Relaxed structures: R-3 Ba2BiSbO6(01-12) on Fm-3m PbS(100)

1 cell of Ba2BiSbO6(01-12) on 2 of PbS(100), with [2-1-10] along [001]; the film is strained by −1.2% and −2.0% in the plane and +1.5% along its normal. The learned potential PET-MAD placed the film on the substrate, for up to three pairs of terminations. DFT then relaxed up to 6 Å on each side of the interface, with the rest of the substrate held and the rest of the film rigid, and the same atoms of each slab alone.

The interface (10 Ba, 5 Bi, 30 O, 16 Pb, 16 S and 5 Sb atoms), relaxed in r2SCAN+rVV10:
82
Lattice="4.2033 4.2033 0 -4.2033 4.2033 0 0 0 57.6" pbc="T T F"
S 0.006 0.008 6.606
Pb -2.097 2.104 6.56
S 0.006 4.211 6.606
Pb -2.097 6.307 6.56
S -2.096 2.099 9.337
S -2.096 6.302 9.337
Pb -4.201 4.201 9.381
Pb 0.003 4.201 9.381
S 0 0 12.49
Pb -2.102 2.102 12.49
Pb 2.102 2.102 12.49
S 0 4.203 12.49
Pb 0 0 15.462
S -2.102 2.102 15.462
S 2.102 2.102 15.462
Pb 0 4.203 15.462
S 0 0 18.435
Pb -2.102 2.102 18.435
Pb 2.102 2.102 18.435
S 0 4.203 18.435
Pb 0 0 21.407
S -2.102 2.102 21.407
S 2.102 2.102 21.407
Pb 0 4.203 21.407
S 0.009 4.204 24.403
Pb 2.111 6.292 24.356
S -0.002 0.009 24.533
Pb -2.098 6.287 24.511
S 1.992 6.339 27.226
Pb 0.002 8.296 27.233
S 2.139 2.176 27.35
Pb 0.131 4.209 27.656
O 0.528 4.225 30.023
Ba -1.699 1.886 30.206
Bi -3.784 4.044 31.916
O 0.393 2.069 31.992
O -1.576 3.931 31.993
Sb 0.41 4.054 31.966
O 2.392 4.144 32.208
O 0.459 6.038 32.214
O 0.286 3.956 33.974
Ba -1.686 6.147 33.973
Ba -1.672 1.943 34.084
O -3.688 4.171 34.081
O 2.636 3.754 36.021
O 0.701 6.31 36.06
Sb -3.822 4.056 36.192
Bi 0.383 4.057 36.192
O 0.067 1.803 36.324
O -1.872 4.356 36.361
O 0.225 8.122 38.194
Ba -1.745 1.977 38.353
Ba -1.731 6.172 38.364
O 0.504 4.231 38.523
O 0.665 2.143 40.393
O -1.603 3.791 40.354
Bi -3.856 4.093 40.525
Sb 0.346 4.093 40.525
O 2.295 4.392 40.694
O 0.031 6.042 40.657
O 0.189 3.955 42.527
Ba -1.767 2.005 42.697
Ba -1.781 6.216 42.686
O -3.735 4.267 42.855
O 2.564 3.827 44.687
O 0.629 6.383 44.726
Sb -3.894 4.129 44.857
Bi 0.311 4.129 44.857
O -0.006 1.875 44.99
O -1.945 4.428 45.027
O 0.148 8.188 46.943
Ba -1.842 2.033 46.964
O 0.43 4.279 47.091
Ba -1.82 6.247 47.071
O 0.237 2.148 48.789
O -1.708 4.029 48.797
Bi -3.913 4.146 49.116
Sb 0.283 4.138 49.104
O 2.276 4.267 49.104
O 0.316 6.133 49.115
Ba -1.742 2.114 50.857
O 0.068 3.912 51.001

The strained slab of R-3 Ba2BiSbO6(01-12) alone (10 Ba, 5 Bi, 30 O and 5 Sb atoms), relaxed in r2SCAN+rVV10:
50
Lattice="4.2033 4.2033 0 -4.2033 4.2033 0 0 0 34.56" pbc="T T F"
O 0.636 4.285 6.82
Ba -1.758 1.871 6.957
O 0.365 2.062 8.705
O -1.584 3.922 8.7
Bi -3.802 4.043 8.684
Sb 0.41 4.056 8.711
O 2.402 4.161 9.017
O 0.457 6.05 9.011
O 0.261 3.933 10.721
Ba -1.691 6.148 10.735
Ba -1.672 1.956 10.845
O -3.672 4.19 10.844
O 2.636 3.762 12.777
O 0.701 6.318 12.816
Sb -3.822 4.064 12.947
Bi 0.383 4.065 12.947
O 0.066 1.811 13.079
O -1.873 4.364 13.116
O 0.225 8.13 14.949
Ba -1.745 1.985 15.109
Ba -1.731 6.18 15.119
O 0.504 4.239 15.278
O 0.664 2.151 17.148
O -1.604 3.799 17.109
Bi -3.857 4.101 17.28
Sb 0.345 4.101 17.28
O 2.294 4.4 17.449
O 0.03 6.05 17.412
O 0.189 3.963 19.282
Ba -1.781 6.224 19.441
Ba -1.768 2.013 19.452
O -3.736 4.275 19.61
O 2.563 3.835 21.442
O 0.628 6.391 21.481
Sb -3.894 4.137 21.612
Bi 0.311 4.137 21.612
O -0.006 1.883 21.745
O -1.945 4.436 21.782
Ba -1.842 2.041 23.719
O 0.148 8.196 23.698
O 0.429 4.287 23.846
Ba -1.821 6.255 23.827
O 0.236 2.156 25.544
O -1.708 4.037 25.552
Sb 0.282 4.146 25.859
Bi -3.913 4.154 25.871
O 2.275 4.275 25.86
O 0.316 6.141 25.87
Ba -1.743 2.122 27.612
O 0.067 3.92 27.756

The strained slab of R-3 Ba2BiSbO6(01-12) alone (10 Ba, 5 Bi, 30 O and 5 Sb atoms), relaxed in r2SCAN+rVV10:
50
Lattice="4.2033 4.2033 0 -4.2033 4.2033 0 0 0 34.56" pbc="T T F"
O -0.165 3.917 6.815
Ba 1.604 2.013 6.958
O -2.44 4.075 8.633
Sb -0.443 3.997 8.71
Bi 3.749 4.005 8.684
O -0.317 1.992 8.842
O -0.546 5.983 8.896
O 1.544 3.941 9.064
O -0.654 3.929 10.718
Ba 1.655 6.084 10.745
Ba 1.666 1.85 10.838
O 3.891 4.066 10.845
O 1.784 3.685 12.777
O -0.151 6.241 12.816
Bi -0.468 3.987 12.947
Sb 3.733 3.987 12.947
O -0.785 1.734 13.079
O -2.724 4.287 13.116
O 3.577 3.849 14.949
Ba 1.621 1.899 15.119
Ba 1.607 6.111 15.109
O -0.348 4.162 15.278
O -0.187 2.074 17.148
O -2.455 3.721 17.109
Sb -0.506 4.023 17.28
Bi 3.699 4.023 17.28
O 1.443 4.323 17.449
O -0.821 5.973 17.412
O -0.663 3.885 19.282
Ba 1.571 1.943 19.441
Ba 1.584 6.138 19.452
O 3.82 4.198 19.61
O 1.712 3.757 21.442
O -0.223 6.313 21.481
Bi -0.541 4.06 21.612
Sb 3.661 4.059 21.612
O -0.857 1.806 21.745
O -2.796 4.359 21.782
Ba 1.537 1.992 23.727
O 3.531 3.912 23.696
O -0.461 4.266 23.845
Ba 1.517 6.191 23.813
O -0.468 2.09 25.521
O -2.574 4.101 25.604
O 1.414 4.034 25.789
Sb -0.598 4.081 25.858
Bi 3.618 4.076 25.87
O -0.758 6.073 25.9
Ba 1.352 2.057 27.621
O -0.566 3.83 27.762
